Relaxed structures: HgSbO2I

In HgSbO2I, a fraction x of the Sb atoms was replaced by P. Every composition used one cell of 10 atoms with 2 of these sites, and the atoms and the lattice relaxed.

HgSbO2I (P21/m), relaxed in HSE06+D3 (VASP):
{"group": "P2_1/m", "cell": {"a": 7.492, "b": 4.148, "c": 7.719, "beta": 90.02}, "sites": [["Hg", "2e", 0.4392, 0.25, 0.8198], ["I", "2e", 0.246, 0.25, 0.5415], ["O", "2e", 0.0708, 0.25, 0.0573], ["O", "2e", 0.3438, 0.75, 0.0027], ["Sb", "2e", 0.1133, 0.75, 0.133]]}

HgSbO2I (P21/m), relaxed in r2SCAN+D3(BJ) (our DFT code):
{"group": "P2_1/m", "cell": {"a": 7.433, "b": 4.15, "c": 7.519, "beta": 91.53}, "sites": [["Hg", "2e", 0.4373, 0.25, 0.1803], ["I", "2e", 0.2516, 0.25, 0.47], ["O", "2e", 0.0741, 0.25, 0.9452], ["O", "2e", 0.3466, 0.75, 0.0021], ["Sb", "2e", 0.1125, 0.75, 0.864]]}

HgSbO2I (P21/m), relaxed in LDA (VASP):
{"group": "P2_1/m", "cell": {"a": 7.072, "b": 4.099, "c": 7.357, "beta": 95.06}, "sites": [["Hg", "2e", 0.1798, 0.75, 0.4257], ["I", "2e", 0.4969, 0.75, 0.2615], ["O", "2e", 0.0065, 0.25, 0.3511], ["O", "2e", 0.0532, 0.25, 0.9229], ["Sb", "2e", 0.1473, 0.75, 0.893]]}

HgSbO2I (P21/m), relaxed in vdW-DF2 (VASP):
{"group": "P2_1/m", "cell": {"a": 7.756, "b": 4.334, "c": 7.897, "beta": 90.83}, "sites": [["Hg", "2e", 0.4344, 0.25, 0.1774], ["I", "2e", 0.2473, 0.25, 0.4659], ["O", "2e", 0.0671, 0.25, 0.9395], ["O", "2e", 0.344, 0.75, 0.0006], ["Sb", "2e", 0.1122, 0.75, 0.8684]]}

HgSbO2I (P21/m), relaxed in r2SCAN+rVV10 (our DFT code):
{"group": "P2_1/m", "cell": {"a": 7.415, "b": 4.143, "c": 7.455, "beta": 92.15}, "sites": [["Hg", "2e", 0.4355, 0.25, 0.1801], ["I", "2e", 0.2535, 0.25, 0.474], ["O", "2e", 0.0749, 0.25, 0.9459], ["O", "2e", 0.3474, 0.75, 0.0031], ["Sb", "2e", 0.1118, 0.75, 0.8627]]}

Hg2SbPO4I2 (Pm), unstable to distortion according to a learned potential, relaxed in r2SCAN+D3(BJ) (our DFT code):
{"group": "Pm", "cell": {"a": 7.142, "b": 4.153, "c": 7.303, "beta": 91.41}, "sites": [["Hg", "1a", 0.4631, 0, 0.1993], ["Hg", "1b", 0.5552, 0.5, 0.7993], ["I", "1a", 0.2415, 0, 0.4766], ["I", "1b", 0.7554, 0.5, 0.5076], ["O", "1a", 0.0417, 0, 0.9508], ["O", "1a", 0.685, 0, 0.0038], ["O", "1b", 0.3529, 0.5, 0.0048], ["O", "1b", 0.9203, 0.5, 0.0734], ["P", "1a", 0.8839, 0, 0.1111], ["Sb", "1b", 0.101, 0.5, 0.8733]]}

Hg2SbPO4I2 (Pm), unstable to distortion according to a learned potential, relaxed in LDA (VASP):
{"group": "Pm", "cell": {"a": 6.897, "b": 4.061, "c": 7.058, "beta": 95.48}, "sites": [["Hg", "1a", 0.7964, 0, 0.5627], ["Hg", "1b", 0.2037, 0.5, 0.4557], ["I", "1a", 0.4833, 0, 0.7478], ["I", "1b", 0.5022, 0.5, 0.2453], ["O", "1a", 0.0126, 0, 0.3604], ["O", "1a", 0.0734, 0, 0.9195], ["O", "1b", 0.9522, 0.5, 0.0433], ["O", "1b", 0.9963, 0.5, 0.6802], ["P", "1b", 0.1172, 0.5, 0.8873], ["Sb", "1a", 0.8628, 0, 0.0979]]}

Hg2SbPO4I2 (Pm), unstable to distortion according to a learned potential, relaxed in vdW-DF2 (VASP):
{"group": "Pm", "cell": {"a": 7.444, "b": 4.396, "c": 7.643, "beta": 90.67}, "sites": [["Hg", "1a", 0.459, 0, 0.1958], ["Hg", "1b", 0.5578, 0.5, 0.8019], ["I", "1a", 0.2377, 0, 0.4735], ["I", "1b", 0.7596, 0.5, 0.5112], ["O", "1a", 0.0327, 0, 0.9434], ["O", "1a", 0.6893, 0, 0.0064], ["O", "1b", 0.3522, 0.5, 0.0056], ["O", "1b", 0.9266, 0.5, 0.0773], ["P", "1a", 0.8841, 0, 0.1051], ["Sb", "1b", 0.1011, 0.5, 0.8798]]}

Hg2SbPO4I2 (Pm), unstable to distortion according to a learned potential, relaxed in r2SCAN+rVV10 (our DFT code):
{"group": "Pm", "cell": {"a": 7.123, "b": 4.145, "c": 7.245, "beta": 92.03}, "sites": [["Hg", "1a", 0.4615, 0, 0.1993], ["Hg", "1b", 0.5567, 0.5, 0.7995], ["I", "1a", 0.2422, 0, 0.4801], ["I", "1b", 0.7541, 0.5, 0.5043], ["O", "1a", 0.0423, 0, 0.9512], ["O", "1a", 0.6841, 0, 0.0024], ["O", "1b", 0.3542, 0.5, 0.0064], ["O", "1b", 0.9198, 0.5, 0.073], ["P", "1a", 0.8841, 0, 0.1118], ["Sb", "1b", 0.1008, 0.5, 0.8721]]}

HgPO2I (P21/m), unstable to distortion according to a learned potential, relaxed in r2SCAN+D3(BJ) (our DFT code):
{"group": "P2_1/m", "cell": {"a": 6.85, "b": 4.181, "c": 7.164, "beta": 91.33}, "sites": [["Hg", "2e", 0.4762, 0.25, 0.2222], ["I", "2e", 0.2363, 0.25, 0.4972], ["O", "2e", 0.0492, 0.25, 0.9324], ["O", "2e", 0.3164, 0.75, 0.9957], ["P", "2e", 0.102, 0.75, 0.9004]]}

HgPO2I (P21/m), unstable to distortion according to a learned potential, relaxed in LDA (VASP):
{"group": "P2_1/m", "cell": {"a": 6.754, "b": 3.97, "c": 6.85, "beta": 96.07}, "sites": [["Hg", "2e", 0.4691, 0.25, 0.2266], ["I", "2e", 0.2367, 0.25, 0.5158], ["O", "2e", 0.0522, 0.25, 0.9364], ["O", "2e", 0.3241, 0.75, 0.0052], ["P", "2e", 0.1016, 0.75, 0.8937]]}

HgPO2I (P21/m), unstable to distortion according to a learned potential, relaxed in r2SCAN+rVV10 (our DFT code):
{"group": "P2_1/m", "cell": {"a": 6.828, "b": 4.163, "c": 7.114, "beta": 91.98}, "sites": [["Hg", "2e", 0.4743, 0.25, 0.2217], ["I", "2e", 0.2366, 0.25, 0.4996], ["O", "2e", 0.0498, 0.25, 0.933], ["O", "2e", 0.3179, 0.75, 0.9976], ["P", "2e", 0.1023, 0.75, 0.8997]]}
